Relaxed structures: BaHSI

In BaHSI, one Ba atom in 8 was replaced by Ca, La or Lu. All runs used one cell of 32 atoms, in which the atoms and the lattice relaxed.

BaHSI (P63mc), relaxed in PBEsol (our DFT code):
{"group": "P6_3mc", "cell": {"a": 5.185, "c": 11.104}, "sites": [["Ba", "2b", "1/3", "2/3", 0.9953], ["H", "2a", 0, 0, 0.1845], ["I", "2b", "1/3", "2/3", 0.3154], ["S", "2a", 0, 0, 0.0623]]}

BaHSI (P63mc), relaxed in AM05 (VASP):
{"group": "P6_3mc", "cell": {"a": 5.236, "c": 11.315}, "sites": [["Ba", "2b", "1/3", "2/3", 0.5021], ["H", "2a", 0, 0, 0.3193], ["I", "2b", "1/3", "2/3", 0.1823], ["S", "2a", 0, 0, 0.4389]]}

BaHSI (P63mc), relaxed in vdW-DF3-opt2 (Quantum ESPRESSO):
{"group": "P6_3mc", "cell": {"a": 5.212, "c": 11.201}, "sites": [["Ba", "2b", "1/3", "2/3", 0.9934], ["H", "2a", 0, 0, 0.1856], ["I", "2b", "1/3", "2/3", 0.3139], ["S", "2a", 0, 0, 0.0644]]}

BaHSI (P63mc), relaxed in WC (SIESTA):
{"group": "P6_3mc", "cell": {"a": 5.194, "c": 10.879}, "sites": [["Ba", "2b", "1/3", "2/3", 0.0068], ["H", "2a", 0, 0, 0.3124], ["I", "2b", "1/3", "2/3", 0.6844], ["S", "2a", 0, 0, 0.439]]}

Ca substituting for Ba in BaHSI (P63mc), 1 in 8, relaxed in PBEsol (our DFT code):
{"group": "P3m1", "cell": {"a": 10.227, "c": 11.109}, "sites": [["Ba", "1c", "2/3", "1/3", 0.5064], ["Ba", "3d", 0.166, 0.332, 0.5041], ["Ba", "3d", 0.5011, 0.0022, 0.0063], ["Ca", "1a", 0, 0, 0.9982], ["H", "1b", "1/3", "2/3", 0.3089], ["H", "1b", "1/3", "2/3", 0.8192], ["H", "3d", 0.3131, 0.1566, 0.8193], ["H", "3d", 0.3277, 0.1638, 0.3126], ["I", "1a", 0, 0, 0.6873], ["I", "1c", "2/3", "1/3", 0.1836], ["I", "3d", 0.1579, 0.3159, 0.1821], ["I", "3d", 0.5004, 0.0009, 0.6878], ["S", "1b", "1/3", "2/3", 0.431], ["S", "1b", "1/3", "2/3", 0.9413], ["S", "3d", 0.3093, 0.1546, 0.9415], ["S", "3d", 0.3348, 0.1674, 0.4346]]}

Ca substituting for Ba in BaHSI (P63mc), 1 in 8, relaxed in r2SCAN (our DFT code):
{"group": "P3m1", "cell": {"a": 10.367, "c": 11.42}, "sites": [["Ba", "1c", "2/3", "1/3", 0.5062], ["Ba", "3d", 0.1659, 0.3317, 0.5029], ["Ba", "3d", 0.501, 0.002, 0.0043], ["Ca", "1a", 0, 0, 0.0018], ["H", "1b", "1/3", "2/3", 0.3134], ["H", "1b", "1/3", "2/3", 0.8212], ["H", "3d", 0.3079, 0.154, 0.8231], ["H", "3d", 0.3317, 0.1659, 0.3154], ["I", "1a", 0, 0, 0.6835], ["I", "1c", "2/3", "1/3", 0.1807], ["I", "3d", 0.1593, 0.3186, 0.1817], ["I", "3d", 0.5008, 0.0016, 0.6872], ["S", "1b", "1/3", "2/3", 0.4309], ["S", "1b", "1/3", "2/3", 0.9387], ["S", "3d", 0.3066, 0.1533, 0.9406], ["S", "3d", 0.3355, 0.1677, 0.4328]]}

Ca substituting for Ba in BaHSI (P63mc), 1 in 8, relaxed in HSE06 (our DFT code):
{"group": "P3m1", "cell": {"a": 10.374, "c": 11.481}, "sites": [["Ba", "1c", "2/3", "1/3", 0.5054], ["Ba", "3d", 0.1657, 0.3313, 0.5019], ["Ba", "3d", 0.501, 0.002, 0.0023], ["Ca", "1a", 0, 0, 0.0062], ["H", "1b", "1/3", "2/3", 0.3166], ["H", "1b", "1/3", "2/3", 0.8223], ["H", "3d", 0.3036, 0.1518, 0.8249], ["H", "3d", 0.3324, 0.1662, 0.3166], ["I", "1a", 0, 0, 0.68], ["I", "1c", "2/3", "1/3", 0.1769], ["I", "3d", 0.1601, 0.3203, 0.1805], ["I", "3d", 0.501, 0.002, 0.6855], ["S", "1b", "1/3", "2/3", 0.4334], ["S", "1b", "1/3", "2/3", 0.9392], ["S", "3d", 0.3059, 0.1529, 0.9419], ["S", "3d", 0.3357, 0.1679, 0.4333]]}

Ca substituting for Ba in BaHSI (P63mc), 1 in 8, relaxed in WC (SIESTA):
{"group": "P3m1", "cell": {"a": 10.245, "c": 10.856}, "sites": [["Ba", "1c", "2/3", "1/3", 0.5122], ["Ba", "3d", 0.1662, 0.3323, 0.5047], ["Ba", "3d", 0.5014, 0.0028, 0.0108], ["Ca", "1a", 0, 0, 0.9931], ["H", "1b", "1/3", "2/3", 0.3001], ["H", "1b", "1/3", "2/3", 0.8218], ["H", "3d", 0.3219, 0.161, 0.8141], ["H", "3d", 0.3278, 0.1639, 0.3104], ["I", "1a", 0, 0, 0.6882], ["I", "1c", "2/3", "1/3", 0.188], ["I", "3d", 0.0035, 0.5017, 0.6884], ["I", "3d", 0.1541, 0.3082, 0.1811], ["S", "1b", "1/3", "2/3", 0.4268], ["S", "1b", "1/3", "2/3", 0.9487], ["S", "3d", 0.312, 0.156, 0.9407], ["S", "3d", 0.3359, 0.168, 0.4371]]}

La substituting for Ba in BaHSI (P63mc), 1 in 8, relaxed in PBEsol (our DFT code):
{"group": "P3m1", "cell": {"a": 10.243, "c": 10.955}, "sites": [["Ba", "1c", "2/3", "1/3", 0.5101], ["Ba", "3d", 0.167, 0.3341, 0.5083], ["Ba", "3d", 0.5009, 0.0017, 0.0103], ["H", "1b", "1/3", "2/3", 0.2999], ["H", "1b", "1/3", "2/3", 0.8203], ["H", "3d", 0.3241, 0.162, 0.811], ["H", "3d", 0.3268, 0.1634, 0.313], ["I", "1a", 0, 0, 0.6975], ["I", "1c", "2/3", "1/3", 0.1862], ["I", "3d", 0.0012, 0.5006, 0.6904], ["I", "3d", 0.1549, 0.3097, 0.1808], ["La", "1a", 0, 0, 0.9993], ["S", "1b", "1/3", "2/3", 0.4242], ["S", "1b", "1/3", "2/3", 0.9446], ["S", "3d", 0.3163, 0.1582, 0.9355], ["S", "3d", 0.3332, 0.1666, 0.437]]}

La substituting for Ba in BaHSI (P63mc), 1 in 8, relaxed in vdW-DF3-opt2 (Quantum ESPRESSO):
{"group": "P3m1", "cell": {"a": 10.307, "c": 11.045}, "sites": [["Ba", "1c", "2/3", "1/3", 0.5132], ["Ba", "3d", 0.1674, 0.3347, 0.509], ["Ba", "3d", 0.5006, 0.0012, 0.0125], ["H", "1b", "1/3", "2/3", 0.2964], ["H", "1b", "1/3", "2/3", 0.819], ["H", "3d", 0.3244, 0.1622, 0.811], ["H", "3d", 0.33, 0.165, 0.3127], ["I", "1a", 0, 0, 0.6964], ["I", "1c", "2/3", "1/3", 0.1881], ["I", "3d", 0.0019, 0.5009, 0.692], ["I", "3d", 0.1543, 0.3086, 0.1814], ["La", "1a", 0, 0, 0.9987], ["S", "1b", "1/3", "2/3", 0.42], ["S", "1b", "1/3", "2/3", 0.9424], ["S", "3d", 0.3163, 0.1582, 0.9345], ["S", "3d", 0.3336, 0.1668, 0.4358]]}

La substituting for Ba in BaHSI (P63mc), 1 in 8, relaxed in r2SCAN (our DFT code):
{"group": "P3m1", "cell": {"a": 10.406, "c": 11.248}, "sites": [["Ba", "1c", "2/3", "1/3", 0.5087], ["Ba", "3d", 0.1668, 0.3337, 0.5067], ["Ba", "3d", 0.5009, 0.0018, 0.0081], ["H", "1b", "1/3", "2/3", 0.3057], ["H", "1b", "1/3", "2/3", 0.8235], ["H", "3d", 0.3221, 0.1611, 0.8148], ["H", "3d", 0.3292, 0.1646, 0.3165], ["I", "1a", 0, 0, 0.6955], ["I", "1c", "2/3", "1/3", 0.184], ["I", "3d", 0.001, 0.5005, 0.6889], ["I", "3d", 0.156, 0.312, 0.1798], ["La", "1a", 0, 0, 0.9987], ["S", "1b", "1/3", "2/3", 0.4253], ["S", "1b", "1/3", "2/3", 0.943], ["S", "3d", 0.3155, 0.1577, 0.9346], ["S", "3d", 0.3334, 0.1667, 0.436]]}

La substituting for Ba in BaHSI (P63mc), 1 in 8, relaxed in HSE06 (our DFT code):
{"group": "P3m1", "cell": {"a": 10.422, "c": 11.28}, "sites": [["Ba", "1c", "2/3", "1/3", 0.5042], ["Ba", "3d", 0.1661, 0.3321, 0.5064], ["Ba", "3d", 0.5011, 0.0023, 0.0059], ["H", "1b", "1/3", "2/3", 0.3141], ["H", "1b", "1/3", "2/3", 0.828], ["H", "3d", 0.3247, 0.1624, 0.8159], ["H", "3d", 0.3264, 0.1632, 0.3168], ["I", "1a", 0, 0, 0.6976], ["I", "1c", "2/3", "1/3", 0.1815], ["I", "3d", 0.1566, 0.3131, 0.1771], ["I", "3d", 0.5002, 0.0004, 0.6862], ["La", "1a", 0, 0, 0.9973], ["S", "1b", "1/3", "2/3", 0.433], ["S", "1b", "1/3", "2/3", 0.9469], ["S", "3d", 0.3163, 0.1581, 0.9352], ["S", "3d", 0.3322, 0.1661, 0.4358]]}

La substituting for Ba in BaHSI (P63mc), 1 in 8, relaxed in WC (SIESTA):
{"group": "P3m1", "cell": {"a": 10.277, "c": 10.712}, "sites": [["Ba", "1c", "2/3", "1/3", 0.511], ["Ba", "3d", 0.166, 0.332, 0.51], ["Ba", "3d", 0.5012, 0.0025, 0.0122], ["H", "1b", "1/3", "2/3", 0.3015], ["H", "1b", "1/3", "2/3", 0.8198], ["H", "3d", 0.3252, 0.1626, 0.3078], ["H", "3d", 0.3289, 0.1645, 0.807], ["I", "1a", 0, 0, 0.6971], ["I", "1c", "2/3", "1/3", 0.1871], ["I", "3d", 0.001, 0.5005, 0.6891], ["I", "3d", 0.1579, 0.3158, 0.1821], ["La", "1a", 0, 0, 0.0021], ["S", "1b", "1/3", "2/3", 0.4303], ["S", "1b", "1/3", "2/3", 0.9486], ["S", "3d", 0.3168, 0.1584, 0.9363], ["S", "3d", 0.3334, 0.1667, 0.4366]]}

Lu substituting for Ba in BaHSI (P63mc), 1 in 8, relaxed in PBEsol (our DFT code):
{"group": "P3m1", "cell": {"a": 10.102, "c": 10.949}, "sites": [["Ba", "1c", "2/3", "1/3", 0.5085], ["Ba", "3d", 0.0088, 0.5044, 0.0154], ["Ba", "3d", 0.1725, 0.3451, 0.5114], ["H", "1b", "1/3", "2/3", 0.2697], ["H", "1b", "1/3", "2/3", 0.7941], ["H", "3d", 0.3062, 0.1531, 0.8181], ["H", "3d", 0.3165, 0.1583, 0.3188], ["I", "1a", 0, 0, 0.7011], ["I", "1c", "2/3", "1/3", 0.185], ["I", "3d", 0.142, 0.2841, 0.1786], ["I", "3d", 0.5048, 0.0096, 0.6968], ["Lu", "1a", 0, 0, 0.9932], ["S", "1b", "1/3", "2/3", 0.3978], ["S", "1b", "1/3", "2/3", 0.9206], ["S", "3d", 0.2988, 0.1494, 0.942], ["S", "3d", 0.3298, 0.1649, 0.4424]]}

Lu substituting for Ba in BaHSI (P63mc), 1 in 8, relaxed in AM05 (VASP):
{"group": "P3m1", "cell": {"a": 10.19, "c": 11.192}, "sites": [["Ba", "1c", "2/3", "1/3", 0.5058], ["Ba", "3d", 0.0083, 0.5042, 0.0108], ["Ba", "3d", 0.1715, 0.343, 0.5107], ["H", "1b", "1/3", "2/3", 0.281], ["H", "1b", "1/3", "2/3", 0.7978], ["H", "3d", 0.3001, 0.15, 0.8212], ["H", "3d", 0.3178, 0.1589, 0.3216], ["I", "1a", 0, 0, 0.7006], ["I", "1c", "2/3", "1/3", 0.1807], ["I", "3d", 0.1431, 0.2861, 0.1751], ["I", "3d", 0.5044, 0.0088, 0.6935], ["Lu", "1a", 0, 0, 0.9954], ["S", "1b", "1/3", "2/3", 0.4056], ["S", "1b", "1/3", "2/3", 0.9212], ["S", "3d", 0.2965, 0.1482, 0.9422], ["S", "3d", 0.3299, 0.1649, 0.4424]]}

Lu substituting for Ba in BaHSI (P63mc), 1 in 8, relaxed in WC (SIESTA):
{"group": "P3m1", "cell": {"a": 10.103, "c": 10.658}, "sites": [["Ba", "1c", "2/3", "1/3", 0.5013], ["Ba", "3d", 0.0165, 0.5083, 0.0219], ["Ba", "3d", 0.1757, 0.3514, 0.5165], ["H", "1b", "1/3", "2/3", 0.2513], ["H", "1b", "1/3", "2/3", 0.7753], ["H", "3d", 0.3072, 0.1536, 0.3191], ["H", "3d", 0.3141, 0.1571, 0.8157], ["I", "1a", 0, 0, 0.7009], ["I", "1c", "2/3", "1/3", 0.1797], ["I", "3d", 0.1402, 0.2804, 0.1833], ["I", "3d", 0.5098, 0.0197, 0.6999], ["Lu", "1a", 0, 0, 0.9898], ["S", "1b", "1/3", "2/3", 0.3882], ["S", "1b", "1/3", "2/3", 0.909], ["S", "3d", 0.3015, 0.1507, 0.9446], ["S", "3d", 0.326, 0.163, 0.4475]]}
